Relaxed structures from a DFT study of Pt on Si's site in Si3N4 (P63/m)

They can include metastable forms and reference structures, such as a clean host or a free molecule. Learned potentials proposed many of the starting structures, and made any amorphous part.

A periodic cell (N96PtSi71, charge +1, net moment 1 μB), relaxed in HSE06:
168
Lattice="0 -13.173 0 11.4082 -6.5865 0 -3.8027 6.5865 11.6245" pbc="T T T"
N 8.634 -15.357 0.732
Si 5.392 -14.69 0.725
Si 10.029 -14.33 0.732
N 5.197 -12.963 0.72
N 1.374 -11.177 0.732
N 8.974 -11.196 0.731
Si -0.225 -10.505 0.721
Si 7.398 -10.471 0.737
N -0.012 -8.796 0.725
N 7.625 -8.759 0.714
N 4.829 -8.747 0.729
Si 1.581 -8.138 0.742
Si 9.223 -8.097 0.715
Si 6.232 -7.721 0.724
N 9.017 -6.379 0.715
N 1.038 -2.206 0.729
N 3.792 -2.219 0.678
Si 2.418 -1.158 0.733
N 1.338 -6.424 0.765
N 5.196 -4.591 0.752
Si 3.598 -3.954 0.773
N 10.389 -17.596 2.171
Si 7.817 -15.848 2.179
N 6.228 -15.142 2.175
N 2.395 -13.38 2.174
N 9.992 -13.38 2.182
Si 5.185 -12.015 2.181
Si 9.812 -11.655 2.181
Si 2.216 -11.647 2.175
N 3.807 -10.975 2.173
N 6.585 -10.989 2.178
Si 4.02 -9.257 2.181
N 2.429 -8.565 2.19
N 10.047 -8.555 2.169
N 6.201 -6.786 2.183
Si 1.367 -5.448 2.198
Si 8.986 -5.437 2.172
Si 6.026 -5.063 2.197
N -0.002 -4.396 2.182
N 2.781 -4.436 2.212
N 7.613 -4.389 2.183
Si 0.216 -2.684 2.188
N 8.625 -15.351 3.631
Si 5.398 -14.694 3.633
Si 10.026 -14.33 3.632
N 5.212 -12.97 3.629
N 1.38 -11.202 3.624
N 8.98 -11.203 3.631
Si -0.209 -10.507 3.614
Si 7.394 -10.499 3.633
N -0.003 -8.789 3.643
N 4.821 -8.757 3.634
N 7.607 -8.785 3.629
Si 1.591 -8.113 3.642
Si 9.199 -8.113 3.622
Si 6.227 -7.74 3.632
N 9.007 -6.391 3.617
N 5.181 -4.611 3.643
N 1.026 -2.177 3.633
N 3.806 -2.199 3.626
Si 2.426 -1.155 3.633
N 1.402 -6.389 3.652
Si 3.593 -3.916 3.651
Si 5.185 -12.02 5.08
Si 2.225 -11.649 5.07
N 3.811 -10.975 5.078
N 6.587 -11.006 5.08
Si 4.016 -9.26 5.084
N 2.424 -8.558 5.097
N -1.411 -6.793 5.088
N 6.19 -6.792 5.086
Si 1.38 -5.431 5.095
Si 8.973 -5.449 5.068
Si -1.59 -5.06 5.081
Si 6.011 -5.069 5.092
N 0.003 -4.389 5.09
N 2.781 -4.404 5.1
N 7.603 -4.396 5.089
Si 0.218 -2.672 5.087
Si 7.819 -2.685 5.076
N -1.371 -1.978 5.075
N 6.242 -1.966 5.088
N 2.402 -0.2 5.081
N -1.021 2.149 5.054
N 8.642 -15.379 6.534
N 5.215 -12.964 6.538
N 1.394 -11.179 6.514
N 8.978 -11.177 6.525
Si -0.205 -10.542 6.492
Si 7.38 -10.503 6.532
N 4.832 -8.771 6.534
N 7.594 -8.795 6.539
Si 1.588 -8.104 6.546
Si 9.187 -8.139 6.523
Si -1.386 -7.744 6.53
Si 6.227 -7.743 6.534
N 8.944 -6.425 6.502
N 5.172 -4.608 6.541
Si 3.596 -3.885 6.539
N 1.028 -2.16 6.537
N 3.822 -2.172 6.55
Si 5.42 -1.509 6.544
Si 2.43 -1.134 6.542
N -0.012 -8.806 6.588
N 1.393 -6.377 6.554
N -1.041 1.949 7.856
Si 5.171 -12.017 7.988
N 3.792 -10.972 7.992
N 6.579 -11.007 7.987
Si 4.035 -9.264 7.986
N 2.467 -8.514 7.987
N -1.474 -6.75 7.968
N 6.186 -6.795 7.992
Si 1.394 -5.385 7.98
Si 5.98 -5.075 7.996
Si -1.598 -5.01 7.976
N 0.001 -4.368 7.991
N 2.784 -4.364 7.986
N 7.579 -4.414 8.003
Si 7.843 -2.723 7.97
Si 0.218 -2.649 7.991
N -1.379 -1.972 7.986
N 6.291 -1.948 8.008
N 2.378 -0.175 7.995
Si -2.509 1.067 7.971
Si 2.188 1.553 7.982
Si 7.377 -10.504 9.44
N 4.826 -8.766 9.445
N 7.593 -8.796 9.444
N 0.085 -8.473 9.444
Si 1.758 -7.978 9.447
Si 6.227 -7.744 9.446
Si -1.415 -7.591 9.443
N 1.492 -6.291 9.448
N -2.428 -4.592 9.441
N 5.153 -4.616 9.448
Si 3.582 -3.882 9.449
N 1.025 -2.155 9.445
N 3.816 -2.169 9.445
Si -2.223 -1.551 9.444
Si 5.412 -1.509 9.442
Si 2.426 -1.127 9.445
N -2.468 0.163 9.446
N 5.205 0.209 9.44
N 1.376 2.091 9.445
Pt -0.439 2.935 9.445
N -2.576 4.241 9.444
Si 5.171 -12.018 10.892
N 3.791 -10.972 10.894
N 6.579 -11.007 10.892
Si 4.034 -9.264 10.904
N 2.467 -8.514 10.908
N -1.473 -6.75 10.919
N 6.186 -6.795 10.9
Si 1.394 -5.385 10.917
Si 5.979 -5.075 10.899
Si -1.597 -5.011 10.906
N 0.002 -4.369 10.898
N 2.784 -4.365 10.913
N 7.579 -4.414 10.89
Si 0.218 -2.649 10.9
N -1.38 -1.972 10.903
N 6.291 -1.948 10.876
N 2.377 -0.175 10.894
Si -2.509 1.067 10.92
Si 2.188 1.553 10.908
Si -3.565 3.864 10.918
N -1.041 1.95 11.034

A periodic cell (N96PtSi71, charge -4), relaxed in HSE06:
168
Lattice="0 -13.173 0 11.4082 -6.5865 0 -3.8027 6.5865 11.6245" pbc="T T T"
N 8.615 -15.328 0.705
Si 5.374 -14.709 0.706
Si 10.033 -14.327 0.722
N 5.222 -12.978 0.713
N 1.412 -11.191 0.696
N 8.983 -11.188 0.717
Si -0.186 -10.516 0.743
Si 7.398 -10.49 0.73
N 0.003 -8.787 0.701
N 4.827 -8.757 0.721
N 7.604 -8.775 0.742
Si 1.589 -8.103 0.738
Si 9.194 -8.084 0.744
Si 6.225 -7.729 0.737
N 1.403 -6.378 0.741
N 5.188 -4.616 0.746
Si 3.593 -3.922 0.727
N 1.003 -2.157 0.725
N 3.786 -2.202 0.711
Si 2.418 -1.154 0.711
N 9.007 -6.364 0.762
N 6.183 -15.178 2.144
N 10.03 -13.344 2.144
N 3.84 -10.985 2.126
N 10.468 -17.622 2.173
Si 7.798 -15.796 2.166
N 2.407 -13.378 2.157
Si 5.201 -12.036 2.174
Si 2.235 -11.642 2.159
Si 9.826 -11.636 2.168
N 6.605 -11.01 2.178
Si 4.015 -9.27 2.174
N 10.026 -8.551 2.193
N 2.446 -8.537 2.177
N 6.196 -6.786 2.19
Si 1.38 -5.424 2.187
Si 9.033 -5.388 2.248
Si 6.033 -5.049 2.206
N 0.005 -4.371 2.179
N 2.771 -4.392 2.18
N 7.623 -4.358 2.219
Si 0.208 -2.657 2.184
N 8.497 -15.113 3.545
Si 10.013 -14.297 3.615
N 5.239 -12.987 3.619
N 8.995 -11.178 3.619
N 1.453 -11.139 3.568
Si 7.403 -10.502 3.635
N 4.831 -8.789 3.616
N 7.6 -8.786 3.64
N -0.002 -8.728 3.568
Si 1.583 -8.103 3.643
Si 6.212 -7.751 3.638
N 1.429 -6.359 3.639
N 5.128 -4.655 3.635
Si 3.58 -3.892 3.63
N 1.014 -2.153 3.631
N 3.812 -2.19 3.612
Si 2.438 -1.146 3.621
Si 5.436 -14.726 3.654
Si 9.189 -8.088 3.654
N 8.999 -6.39 3.661
Si -0.238 -10.468 3.765
N 9.593 -3.846 4.603
N 3.838 -10.99 5.038
Si 8.058 -2.858 5.029
Si 5.188 -12.037 5.075
Si 2.194 -11.635 5.071
N 6.609 -11.031 5.079
Si 4.007 -9.28 5.079
N 2.458 -8.526 5.076
N -1.433 -6.763 5.071
N 6.107 -6.838 5.092
Si 1.39 -5.413 5.093
Si 8.964 -5.389 5.132
Si -1.587 -5.066 5.08
Si 5.915 -5.109 5.119
N 0.001 -4.371 5.084
N 2.756 -4.349 5.079
Si 0.206 -2.652 5.092
N -1.389 -1.971 5.106
N 6.266 -2.038 5.072
N 2.421 -0.209 5.059
N 7.448 -4.484 5.194
Pt -0.406 2.167 5.956
N 5.229 -12.986 6.533
N 8.991 -11.189 6.535
Si 7.395 -10.528 6.538
N 4.827 -8.808 6.541
N 7.584 -8.822 6.544
Si 1.557 -8.105 6.532
Si -1.355 -7.764 6.536
Si 6.213 -7.767 6.544
N 1.514 -6.325 6.538
N 1.019 -2.153 6.544
N 3.808 -2.183 6.542
Si 5.44 -1.555 6.497
Si 2.435 -1.124 6.533
N 8.591 -15.301 6.551
N 1.54 -11.232 6.55
N 0.024 -8.633 6.552
Si 9.161 -8.103 6.559
N 8.829 -6.439 6.591
N 5.066 -4.682 6.569
Si 3.548 -3.883 6.552
Si 5.188 -12.043 7.993
N 3.836 -10.993 8.037
N 6.607 -11.043 7.994
Si 4.006 -9.28 7.99
N 2.454 -8.536 7.99
N -1.451 -6.773 8.004
N 6.147 -6.812 7.995
Si 1.383 -5.422 7.986
Si -1.594 -5.071 7.987
Si 5.976 -5.08 7.988
N -0.005 -4.382 7.989
N 2.744 -4.35 8.022
N 7.543 -4.4 8.021
Si 0.205 -2.664 7.992
Si 7.822 -2.691 7.967
N -1.387 -1.973 8.008
N 6.215 -1.989 7.998
N 2.423 -0.22 8.016
Si -2.465 1.14 8.025
Si 2.221 1.52 7.987
N -1.128 2.086 8.141
Si 7.391 -10.519 9.447
N 4.825 -8.779 9.447
N 7.587 -8.809 9.44
Si 1.571 -8.13 9.414
Si -1.387 -7.757 9.421
Si 6.218 -7.751 9.444
N 1.412 -6.384 9.437
N -2.419 -4.599 9.443
Si 5.398 -1.526 9.444
Si -0.24 2.636 9.397
N -2.813 4.427 9.45
N -0.013 -8.798 9.462
N 5.148 -4.634 9.455
Si 3.582 -3.901 9.458
N 1.013 -2.165 9.45
N 3.803 -2.195 9.479
Si -2.236 -1.532 9.46
Si 2.426 -1.153 9.454
N -2.506 0.157 9.497
N 5.22 0.197 9.464
N 1.39 1.975 9.457
Si 5.186 -12.021 10.923
N 3.806 -10.979 10.923
N 6.6 -11.018 10.905
Si 4.006 -9.261 10.89
N 2.418 -8.562 10.881
N -1.407 -6.794 10.884
N 6.181 -6.793 10.892
Si 1.383 -5.441 10.888
Si -1.58 -5.071 10.88
Si 6.015 -5.068 10.891
N 0.012 -4.391 10.877
N 2.778 -4.406 10.911
N 7.602 -4.388 10.913
Si 0.21 -2.673 10.898
Si 7.809 -2.671 10.893
N -1.374 -1.973 10.907
N 6.219 -1.968 10.914
N 2.396 -0.202 10.909
Si -2.416 1.152 10.898
Si 2.206 1.53 10.9
N -1.005 2.15 10.927

A periodic cell (N96PtSi71, charge -2), relaxed in HSE06:
168
Lattice="0 -13.173 0 11.4082 -6.5865 0 -3.8027 6.5865 11.6245" pbc="T T T"
Pt 2.372 -14.28 0.279
N 8.624 -15.368 0.719
Si 5.38 -14.703 0.726
Si 10.009 -14.334 0.719
N 5.238 -12.962 0.723
N 8.978 -11.203 0.727
N 1.411 -11.119 0.721
Si -0.192 -10.491 0.725
Si 7.396 -10.491 0.731
N -0.01 -8.77 0.72
N 7.633 -8.777 0.734
N 4.835 -8.666 0.746
Si 1.583 -8.099 0.732
Si 9.238 -8.119 0.73
Si 6.272 -7.715 0.741
N 1.383 -6.381 0.727
N 9.04 -6.386 0.724
N 5.182 -4.681 0.732
Si 3.585 -3.958 0.736
N 1.013 -2.489 0.769
N 3.879 -2.313 0.768
N 10.404 -17.586 2.178
Si 7.812 -15.851 2.172
N 6.243 -15.136 2.18
N 9.954 -13.393 2.167
Si 5.156 -12.014 2.176
Si 9.794 -11.671 2.188
Si 2.23 -11.634 2.207
N 6.578 -10.984 2.178
N 3.824 -10.92 2.172
Si 4.025 -9.222 2.179
N 10.047 -8.569 2.196
N 2.432 -8.526 2.182
N 6.249 -6.786 2.203
Si 1.365 -5.449 2.195
Si 9.001 -5.433 2.177
Si 6.023 -5.07 2.186
N 2.793 -4.482 2.198
N 7.616 -4.395 2.175
Si 0.224 -2.732 2.214
N -0.034 -4.449 2.254
N 2.429 -13.247 2.372
N 8.621 -15.364 3.625
Si 5.377 -14.693 3.622
Si 10.01 -14.328 3.619
N 5.244 -12.961 3.635
N 8.96 -11.211 3.638
Si -0.207 -10.481 3.638
Si 7.384 -10.497 3.632
N -0.017 -8.766 3.619
N 7.613 -8.782 3.649
N 4.825 -8.735 3.642
Si 1.584 -8.114 3.639
Si 9.21 -8.111 3.636
Si 6.241 -7.738 3.646
N 9.025 -6.383 3.631
N 5.177 -4.616 3.633
Si 3.582 -3.903 3.627
Si 2.41 -1.12 3.622
N 1.389 -11.094 3.663
N 1.393 -6.395 3.652
N 1.03 -2.209 3.661
N 3.794 -2.195 3.659
Si 5.184 -12.017 5.081
Si 2.204 -11.66 5.079
N 3.804 -10.979 5.086
N 6.579 -10.983 5.09
Si 4.012 -9.263 5.082
N 2.433 -8.547 5.091
N -1.431 -6.794 5.06
N 6.202 -6.788 5.096
Si 1.374 -5.436 5.093
Si 8.987 -5.431 5.081
Si -1.601 -5.069 5.088
Si 6.007 -5.064 5.083
N -0.008 -4.398 5.114
N 2.781 -4.42 5.088
N 7.599 -4.4 5.071
Si 0.22 -2.681 5.1
Si 7.804 -2.684 5.069
N -1.37 -1.972 5.095
N 6.223 -1.975 5.078
N 2.367 -0.208 5.135
N -1.021 2.175 5.086
N 8.618 -15.375 6.509
N 5.223 -12.967 6.537
N 1.378 -11.193 6.547
N 8.978 -11.201 6.536
Si -0.209 -10.496 6.539
Si 7.4 -10.495 6.538
N -0.006 -8.781 6.509
N 4.825 -8.764 6.534
N 7.608 -8.777 6.549
Si 1.586 -8.106 6.54
Si 9.203 -8.105 6.542
Si -1.401 -7.748 6.51
Si 6.224 -7.741 6.542
N 1.409 -6.38 6.548
N 9.014 -6.381 6.533
N 5.168 -4.613 6.534
Si 3.582 -3.904 6.535
N 3.797 -2.193 6.549
Si 5.388 -1.522 6.53
N 1.018 -2.188 6.563
Si 2.413 -1.152 6.554
N -1.462 -6.818 7.93
Si 5.185 -12.019 7.989
N 3.806 -10.977 7.99
N 6.577 -10.984 7.987
Si 4.013 -9.263 7.984
N 2.439 -8.547 7.984
N 6.173 -6.786 7.988
Si 1.38 -5.429 8.001
Si -1.602 -5.094 8.006
Si 6.007 -5.061 7.985
N -0.006 -4.397 8.018
N 2.776 -4.394 7.991
N 7.598 -4.401 7.961
Si 0.209 -2.679 8.01
Si 7.811 -2.683 7.969
N -1.369 -1.954 7.994
N 6.226 -1.975 7.977
N 2.416 -0.196 8.002
Si -2.421 1.157 7.987
Si 2.212 1.524 7.994
N -1.013 2.168 7.99
Si 7.375 -10.452 9.432
N 0.027 -8.786 9.381
N 4.822 -8.772 9.436
N 7.582 -8.742 9.449
Si 1.599 -8.096 9.442
Si 6.2 -7.724 9.443
N 1.458 -6.364 9.449
N 5.165 -4.62 9.436
N -2.426 -4.446 9.396
Si 3.589 -3.905 9.445
N 3.822 -2.192 9.447
N 1.029 -2.12 9.441
Si -2.219 -1.517 9.44
Si 5.42 -1.524 9.447
Si 2.454 -1.14 9.447
N -2.4 0.201 9.431
N 5.23 0.205 9.442
Si -0.204 2.682 9.45
N -2.798 4.376 9.409
Si -1.386 -7.752 9.462
N 1.384 1.964 9.451
N -1.217 -6.42 10.483
N 7.581 -4.446 10.838
Si 5.199 -12.018 10.897
N 3.813 -10.981 10.895
N 6.594 -10.987 10.893
Si 4.01 -9.263 10.891
N 2.445 -8.543 10.89
N 6.147 -6.798 10.898
Si 1.369 -5.409 10.904
Si 5.996 -5.076 10.891
Si -1.545 -4.846 10.852
N 2.792 -4.394 10.901
N 0.071 -4.263 10.928
Si 0.251 -2.576 10.914
N 6.262 -1.976 10.895
N -1.371 -1.939 10.9
N 2.446 -0.202 10.9
Si -2.429 1.143 10.89
Si 2.221 1.516 10.902
N -1.006 2.126 10.885
Si -3.556 3.852 10.904

A periodic cell (N96PtSi71, charge -1, net moment 1 μB), relaxed in HSE06:
168
Lattice="0 -13.173 0 11.4082 -6.5865 0 -3.8027 6.5865 11.6245" pbc="T T T"
N 8.626 -15.418 0.729
Si 5.421 -14.686 0.715
Si 10.009 -14.381 0.725
Si 2.453 -14.286 0.744
N 5.246 -12.961 0.725
N 1.381 -11.205 0.729
Si -0.215 -10.527 0.722
Si 7.37 -10.489 0.738
N 0.001 -8.809 0.727
N 7.618 -8.783 0.73
N 4.825 -8.747 0.732
Si 1.608 -8.166 0.749
Si 9.253 -8.162 0.694
Si 6.245 -7.743 0.729
N 9.027 -6.417 0.717
N 5.112 -4.632 0.709
Si 3.537 -3.855 0.733
N 3.836 -2.169 0.709
N 8.902 -11.262 0.754
N 1.548 -6.449 0.776
N 1.118 -2.091 0.913
N 10.38 -17.606 2.176
Si 7.809 -15.882 2.172
N 6.237 -15.153 2.171
N 10.011 -13.395 2.155
N 2.475 -13.335 2.212
Si 5.183 -12.018 2.18
Si 9.828 -11.658 2.163
Si 2.226 -11.636 2.189
N 3.816 -10.968 2.177
N 6.558 -10.97 2.193
Si 4.032 -9.262 2.187
N 2.427 -8.614 2.205
N 10.03 -8.593 2.189
N 6.189 -6.794 2.181
Si 8.976 -5.463 2.167
Si 1.391 -5.445 2.194
Si 5.979 -5.075 2.17
N 0.015 -4.401 2.227
N 2.779 -4.402 2.19
N 7.583 -4.422 2.169
Si 0.236 -2.669 2.201
N 8.626 -15.361 3.607
Si 5.391 -14.694 3.617
Si 10.028 -14.332 3.612
N 5.228 -12.968 3.628
N 1.372 -11.2 3.638
N 8.978 -11.211 3.621
Si -0.217 -10.508 3.626
Si 7.396 -10.499 3.631
N -0.003 -8.792 3.627
N 4.824 -8.75 3.64
N 7.603 -8.782 3.641
Si 1.592 -8.123 3.642
Si 9.2 -8.119 3.627
Si 6.23 -7.737 3.637
N 1.428 -6.395 3.646
N 9.009 -6.39 3.636
N 5.17 -4.617 3.636
Si 3.587 -3.902 3.637
N 3.8 -2.19 3.625
Si 2.418 -1.144 3.635
N 1.013 -2.154 3.682
N -1.393 -6.783 5.05
Si 5.185 -12.02 5.079
Si 2.21 -11.65 5.089
N 3.804 -10.975 5.081
N 6.586 -10.997 5.085
Si 4.017 -9.261 5.084
N 2.429 -8.567 5.093
N 6.196 -6.786 5.09
Si 1.388 -5.431 5.09
Si 8.981 -5.434 5.087
Si -1.586 -5.06 5.07
Si 6.013 -5.059 5.092
N 0.007 -4.387 5.106
N 2.79 -4.41 5.091
N 7.605 -4.385 5.091
Si 0.208 -2.665 5.107
Si 7.815 -2.664 5.06
N -1.385 -1.97 5.095
N 6.221 -1.978 5.063
N 2.404 -0.195 5.095
N -1.023 2.17 5.082
N 8.627 -15.305 6.475
N 5.205 -12.972 6.524
N 1.363 -11.204 6.541
N 8.983 -11.188 6.523
Si -0.217 -10.488 6.53
Si 7.392 -10.498 6.535
N 0.005 -8.778 6.524
N 4.823 -8.765 6.538
N 7.598 -8.78 6.545
Si 1.595 -8.103 6.54
Si 9.189 -8.103 6.543
Si -1.36 -7.714 6.515
Si 6.223 -7.734 6.543
N 1.439 -6.377 6.539
Si 3.596 -3.912 6.545
N 3.789 -2.196 6.521
Si 5.379 -1.527 6.515
Si 2.42 -1.146 6.54
N 9.006 -6.372 6.552
N 5.188 -4.615 6.554
N 1.011 -2.148 6.553
N -1.233 -6.706 7.912
N 6.192 -2.001 7.946
Si 5.174 -12.038 7.987
N 3.782 -10.999 7.984
N 6.581 -11.014 7.983
Si 4.005 -9.289 7.975
N 2.432 -8.564 7.988
N 6.209 -6.788 8.001
Si 1.382 -5.424 7.99
Si -1.558 -5.024 7.965
Si 6.029 -5.048 8.023
N 0.027 -4.35 8
N 2.785 -4.404 7.992
Si 0.222 -2.646 8.003
Si 7.827 -2.574 7.954
N -1.38 -1.983 7.99
N 2.388 -0.203 7.998
Si -2.423 1.168 8.01
Si 2.184 1.514 8
N -1.029 2.199 7.986
N 7.628 -4.34 8.051
N -2.78 4.809 9.196
Si 7.396 -10.527 9.438
N 0.019 -8.754 9.441
N 4.821 -8.826 9.417
N 7.6 -8.806 9.441
Si 1.613 -8.099 9.443
Si 6.201 -7.787 9.428
Si -1.312 -7.628 9.394
N 1.433 -6.374 9.444
N -2.415 -4.62 9.43
Si 3.59 -3.909 9.449
N 3.802 -2.198 9.428
Si -2.214 -1.555 9.445
Si 5.421 -1.555 9.435
Si 2.437 -1.153 9.448
N -2.35 0.174 9.444
N 5.209 0.183 9.431
Si -0.246 2.723 9.434
N 5.15 -4.66 9.463
N 1.016 -2.145 9.456
N 1.322 1.958 9.46
Pt -3.352 3.635 10.721
N 3.789 -11.007 10.893
N 6.584 -11.025 10.89
Si 4.022 -9.294 10.886
N 2.456 -8.555 10.889
N 6.058 -6.91 10.888
N -1.324 -6.752 10.902
Si 1.384 -5.426 10.898
Si 5.904 -5.19 10.941
Si -1.576 -5.053 10.897
N 0.014 -4.376 10.899
N 2.769 -4.39 10.899
Si 0.224 -2.668 10.903
N 6.218 -2.067 10.858
N -1.382 -2.01 10.9
N 2.399 -0.206 10.902
Si -2.454 1.029 10.943
Si 5.179 1.118 10.89
Si 2.187 1.513 10.9
N -1.208 2.314 10.877
N 7.491 -4.779 11.17

A periodic cell (N96PtSi71, charge +1, net moment 1 μB), relaxed in HSE06:
168
Lattice="0 -13.173 0 11.4082 -6.5865 0 -3.8027 6.5865 11.6245" pbc="T T T"
N 8.624 -15.396 0.731
Si 5.428 -14.686 0.721
Si 10.014 -14.376 0.737
Si 2.508 -14.241 0.746
N 5.222 -12.966 0.725
N 1.379 -11.203 0.731
N 8.94 -11.247 0.731
Si -0.219 -10.525 0.726
Si 7.373 -10.496 0.732
N -0.002 -8.806 0.726
N 4.829 -8.754 0.73
N 7.616 -8.789 0.725
Si 1.597 -8.164 0.741
Si 9.22 -8.141 0.735
Si 6.236 -7.743 0.729
N 1.474 -6.424 0.75
N 9.03 -6.413 0.722
N 5.117 -4.64 0.709
Si 3.565 -3.865 0.748
N 3.828 -2.174 0.714
N 1.04 -1.951 0.861
N 0.011 -4.369 2.13
N 10.38 -17.6 2.18
Si 7.811 -15.876 2.178
N 6.235 -15.153 2.176
N 10.015 -13.384 2.163
N 2.463 -13.337 2.215
Si 5.181 -12.018 2.183
Si 9.819 -11.657 2.171
Si 2.221 -11.622 2.195
N 3.813 -10.966 2.178
N 6.576 -10.99 2.184
Si 4.028 -9.258 2.185
N 2.429 -8.584 2.192
N 10.014 -8.582 2.204
N 6.193 -6.797 2.179
Si 8.977 -5.453 2.175
Si 1.385 -5.43 2.187
Si 5.987 -5.079 2.174
N 2.765 -4.382 2.183
N 7.585 -4.416 2.167
Si 0.204 -2.633 2.225
N 8.626 -15.357 3.617
Si 5.397 -14.692 3.625
Si 10.028 -14.33 3.623
N 5.218 -12.968 3.631
N 1.37 -11.197 3.642
N 8.984 -11.203 3.62
Si -0.219 -10.502 3.63
Si 7.392 -10.501 3.633
N -0.003 -8.786 3.627
N 4.821 -8.755 3.638
N 7.597 -8.786 3.639
Si 1.59 -8.114 3.636
Si 9.183 -8.112 3.648
Si 6.222 -7.741 3.637
N 1.41 -6.381 3.629
N 9.006 -6.388 3.637
N 5.165 -4.622 3.63
Si 3.588 -3.903 3.641
N 3.804 -2.192 3.629
Si 2.435 -1.139 3.649
N 1.021 -2.15 3.663
Si 5.181 -12.021 5.085
Si 2.209 -11.648 5.095
N 3.801 -10.976 5.088
N 6.586 -11.004 5.084
Si 4.014 -9.262 5.085
N 2.428 -8.557 5.087
N -1.403 -6.785 5.065
N 6.195 -6.791 5.089
Si 1.381 -5.431 5.085
Si 8.981 -5.433 5.084
Si -1.591 -5.061 5.076
Si 6.01 -5.067 5.084
N 0.002 -4.385 5.075
N 2.783 -4.41 5.086
N 7.602 -4.389 5.092
Si 0.209 -2.667 5.103
Si 7.814 -2.672 5.066
N -1.381 -1.972 5.094
N 6.226 -1.976 5.074
N 2.401 -0.197 5.1
N -1.027 2.176 5.084
N 8.627 -15.325 6.505
N 5.207 -12.975 6.534
N 1.361 -11.206 6.548
N 8.979 -11.196 6.528
Si -0.217 -10.49 6.529
Si 7.388 -10.503 6.537
N 0.002 -8.778 6.535
N 4.823 -8.772 6.539
N 7.601 -8.786 6.544
Si 1.595 -8.105 6.537
Si 9.192 -8.114 6.542
Si -1.367 -7.727 6.519
Si 6.223 -7.745 6.537
N 1.415 -6.381 6.535
N 9.012 -6.381 6.543
N 5.18 -4.619 6.542
Si 3.59 -3.913 6.539
N 1.018 -2.165 6.547
N 3.795 -2.198 6.534
Si 5.382 -1.525 6.521
Si 2.422 -1.151 6.545
Si 7.81 -2.633 7.944
Si 5.175 -12.04 7.994
N 3.783 -11.002 8.003
N 6.578 -11.014 7.988
Si 4.009 -9.289 7.98
N 2.433 -8.565 7.987
N 6.211 -6.798 7.997
N -1.338 -6.75 7.952
Si 1.379 -5.431 7.985
Si 6.016 -5.071 7.992
Si -1.581 -5.036 7.975
N 0.011 -4.379 7.992
N 2.774 -4.403 7.986
N 7.616 -4.369 8.039
Si 0.224 -2.67 7.996
N -1.374 -1.997 7.985
N 6.212 -1.997 7.965
N 2.391 -0.209 8.002
Si -2.419 1.157 7.985
Si 2.185 1.509 8.002
N -1.039 2.205 7.988
N -2.762 4.636 9.307
Si 7.387 -10.525 9.442
N 4.821 -8.81 9.429
N 7.603 -8.806 9.444
Si 1.626 -8.099 9.442
Si 6.211 -7.79 9.425
Si -1.294 -7.655 9.421
N 1.419 -6.379 9.442
N 5.138 -4.661 9.434
N -2.424 -4.616 9.438
Si 3.571 -3.91 9.438
N 1.026 -2.167 9.45
N 3.814 -2.202 9.447
Si -2.206 -1.577 9.435
Si 5.417 -1.554 9.434
Si 2.434 -1.156 9.45
N -2.331 0.163 9.423
N 5.228 0.174 9.447
Si -0.238 2.722 9.424
N 0.026 -8.761 9.452
N 1.313 1.947 9.466
N 3.789 -11.005 10.897
N 6.58 -11.02 10.896
Si 4.023 -9.292 10.892
N 2.452 -8.558 10.894
N 6.113 -6.883 10.893
N -1.335 -6.751 10.896
Si 1.378 -5.431 10.896
Si 5.847 -5.197 10.895
Si -1.58 -5.037 10.897
N 7.52 -4.702 10.899
N 0.012 -4.378 10.898
N 2.779 -4.408 10.897
Si 0.228 -2.67 10.902
N 6.229 -2.093 10.897
N -1.375 -1.996 10.9
N 2.4 -0.211 10.902
Si -2.389 1.003 10.899
Si 5.179 1.125 10.897
Si 2.193 1.508 10.9
N -1.227 2.344 10.898
Pt -3.365 3.651 10.896
